Relaxed structures: F-43m GaAs(110) on Pm-3m TlCl(110)

3 cells of GaAs(110) on 3 of TlCl(110), with [1-1-2] along [1-11]; the film is strained by −5.0% and −5.0% in the plane and +3.2% along its normal. The learned potential PET-MAD placed the film on the substrate, for up to three pairs of terminations. DFT then relaxed up to 6 Å on each side of the interface, with the rest of the substrate held and the rest of the film rigid, and the same atoms of each slab alone.

The interface (36 As, 21 Cl, 36 Ga and 21 Tl atoms), relaxed in r2SCAN+rVV10:
114
Lattice="3.7962 5.3686 0 -7.5924 5.3686 0 0 0 56" pbc="T T F"
Tl -3.807 5.366 6.687
Tl -0.011 5.367 6.687
Tl 3.785 5.366 6.687
Cl -1.908 2.689 6.756
Cl 1.888 2.689 6.756
Cl -1.908 8.058 6.756
Cl -5.696 5.369 9.315
Cl -1.9 5.369 9.315
Cl 1.896 5.369 9.315
Tl -3.793 2.684 9.37
Tl 0.003 2.684 9.37
Tl -3.793 8.053 9.37
Tl 0 0 12.121
Cl -1.898 2.684 12.121
Cl 1.898 2.684 12.121
Tl -3.796 5.369 12.121
Tl 0 5.369 12.121
Cl -1.898 8.053 12.121
Tl -3.796 2.684 14.806
Tl 0 2.684 14.806
Cl -5.694 5.369 14.806
Cl -1.898 5.369 14.806
Cl 1.898 5.369 14.806
Tl -3.796 8.053 14.806
Tl 0 0 17.49
Cl -1.898 2.684 17.49
Cl 1.898 2.684 17.49
Tl -3.796 5.369 17.49
Tl 0 5.369 17.49
Cl -1.898 8.053 17.49
Tl -3.804 8.009 20.009
Cl 1.899 5.348 20.059
Cl -1.908 5.396 20.091
Tl -0.055 2.808 20.233
Tl 0.024 8.005 20.212
Cl -5.687 5.426 20.452
Cl -1.953 2.637 22.627
Tl 3.57 5.169 22.88
Tl -3.472 5.593 23.129
Cl -1.495 8.833 24.173
Cl 1.347 1.942 24.349
Tl 0.371 6.376 24.491
As 3.127 4.696 26.064
As -3.213 6.394 26.113
As -1.813 2.845 26.153
Ga 0.183 1.534 26.372
Ga -2.555 8.672 26.373
Ga -1.383 5.08 26.741
Ga -2.893 2.505 28.306
As -4.925 3.766 28.306
Ga 2.216 4.29 28.27
Ga -4.191 6.031 28.323
As 0.215 5.588 28.429
As -6.126 7.402 28.353
Ga 0.255 1.595 30.407
As -1.736 2.897 30.409
As -3.006 6.472 30.404
Ga -2.285 8.738 30.405
As -4.254 10.067 30.398
Ga -1.036 5.16 30.457
Ga -2.915 2.48 32.478
As -4.882 3.797 32.478
Ga 2.146 4.269 32.478
As 0.18 5.587 32.478
Ga -4.181 6.059 32.478
As -6.147 7.377 32.478
Ga 0.248 1.585 34.541
As -1.718 2.903 34.54
Ga -1.017 5.164 34.541
As -2.984 6.482 34.54
Ga -2.283 8.743 34.541
As -4.249 10.061 34.54
Ga -2.915 2.48 36.603
As -4.882 3.797 36.603
Ga 2.146 4.269 36.603
As 0.18 5.587 36.603
Ga -4.181 6.059 36.603
As -6.147 7.377 36.603
Ga 0.248 1.585 38.665
As -1.718 2.903 38.665
Ga -1.017 5.164 38.665
As -2.984 6.482 38.665
Ga -2.283 8.743 38.665
As -4.249 10.061 38.665
Ga -2.915 2.48 40.727
As -4.882 3.797 40.727
Ga 2.146 4.269 40.727
As 0.18 5.587 40.727
Ga -4.181 6.059 40.727
As -6.147 7.377 40.727
Ga 0.248 1.585 42.79
As -1.718 2.903 42.789
Ga -1.017 5.164 42.79
As -2.984 6.482 42.789
Ga -2.283 8.743 42.79
As -4.249 10.061 42.789
Ga -2.931 2.468 44.821
Ga 2.131 4.258 44.821
Ga -4.196 6.048 44.821
As -4.905 3.783 44.876
As 0.156 5.573 44.876
As -6.171 7.363 44.876
As -1.714 2.893 46.864
As -2.98 6.472 46.864
As -4.245 10.051 46.864
Ga 0.271 1.583 47.022
Ga -0.994 5.162 47.022
Ga -2.26 8.741 47.022
Ga 1.75 4.119 48.549
Ga -4.577 5.908 48.549
Ga 0.485 7.698 48.549
As 1.239 1.924 49.268
As -5.088 3.714 49.268
As -0.027 5.503 49.268

The strained slab of F-43m GaAs(110) alone (36 As and 36 Ga atoms), relaxed in r2SCAN+rVV10:
72
Lattice="3.7962 5.3686 0 -7.5924 5.3686 0 0 0 38.4" pbc="T T F"
As -1.933 2.836 7.556
As 3.128 4.625 7.555
As -3.199 6.415 7.555
Ga -0.151 1.452 8.275
Ga -1.417 5.032 8.275
Ga -2.682 8.611 8.275
Ga -2.895 2.496 9.805
Ga 2.167 4.285 9.805
Ga -4.16 6.075 9.805
As -4.886 3.805 9.962
As 0.176 5.595 9.963
As -6.151 7.385 9.963
As -1.755 2.901 11.947
As 3.306 4.69 11.947
As -3.021 6.48 11.947
Ga 0.224 1.587 12.012
Ga -1.041 5.166 12.012
Ga -2.307 8.745 12.012
Ga -2.924 2.49 14.045
As -4.891 3.808 14.045
Ga 2.137 4.28 14.045
As 0.171 5.598 14.045
Ga -4.19 6.069 14.045
As -6.156 7.387 14.045
Ga 0.239 1.595 16.107
As -1.727 2.913 16.107
Ga -1.026 5.174 16.107
As -2.993 6.492 16.107
Ga -2.292 8.753 16.107
As -4.258 10.071 16.107
Ga -2.924 2.49 18.169
As -4.891 3.808 18.169
Ga 2.137 4.28 18.169
As 0.171 5.598 18.169
Ga -4.19 6.069 18.169
As -6.156 7.387 18.169
Ga 0.239 1.595 20.232
As -1.727 2.913 20.231
Ga -1.026 5.174 20.232
As -2.993 6.492 20.231
Ga -2.292 8.753 20.232
As -4.258 10.071 20.231
Ga -2.924 2.49 22.294
As -4.891 3.808 22.294
Ga 2.137 4.28 22.294
As 0.171 5.598 22.294
Ga -4.19 6.069 22.294
As -6.156 7.387 22.294
Ga 0.239 1.595 24.356
As -1.727 2.913 24.356
Ga -1.026 5.174 24.356
As -2.993 6.492 24.356
Ga -2.292 8.753 24.356
As -4.258 10.071 24.356
As 1.413 2.004 26.442
Ga -2.939 2.479 26.387
As -4.914 3.794 26.442
Ga 2.122 4.268 26.387
As 0.147 5.583 26.442
Ga -4.205 6.058 26.387
As -1.723 2.904 28.431
As -2.989 6.483 28.431
As -4.254 10.062 28.431
Ga 0.262 1.593 28.588
Ga -1.003 5.172 28.588
Ga -2.269 8.751 28.588
Ga 1.741 4.129 30.116
Ga -4.586 5.919 30.116
Ga 0.476 7.708 30.116
As 1.23 1.935 30.835
As -5.097 3.724 30.835
As -0.036 5.514 30.835
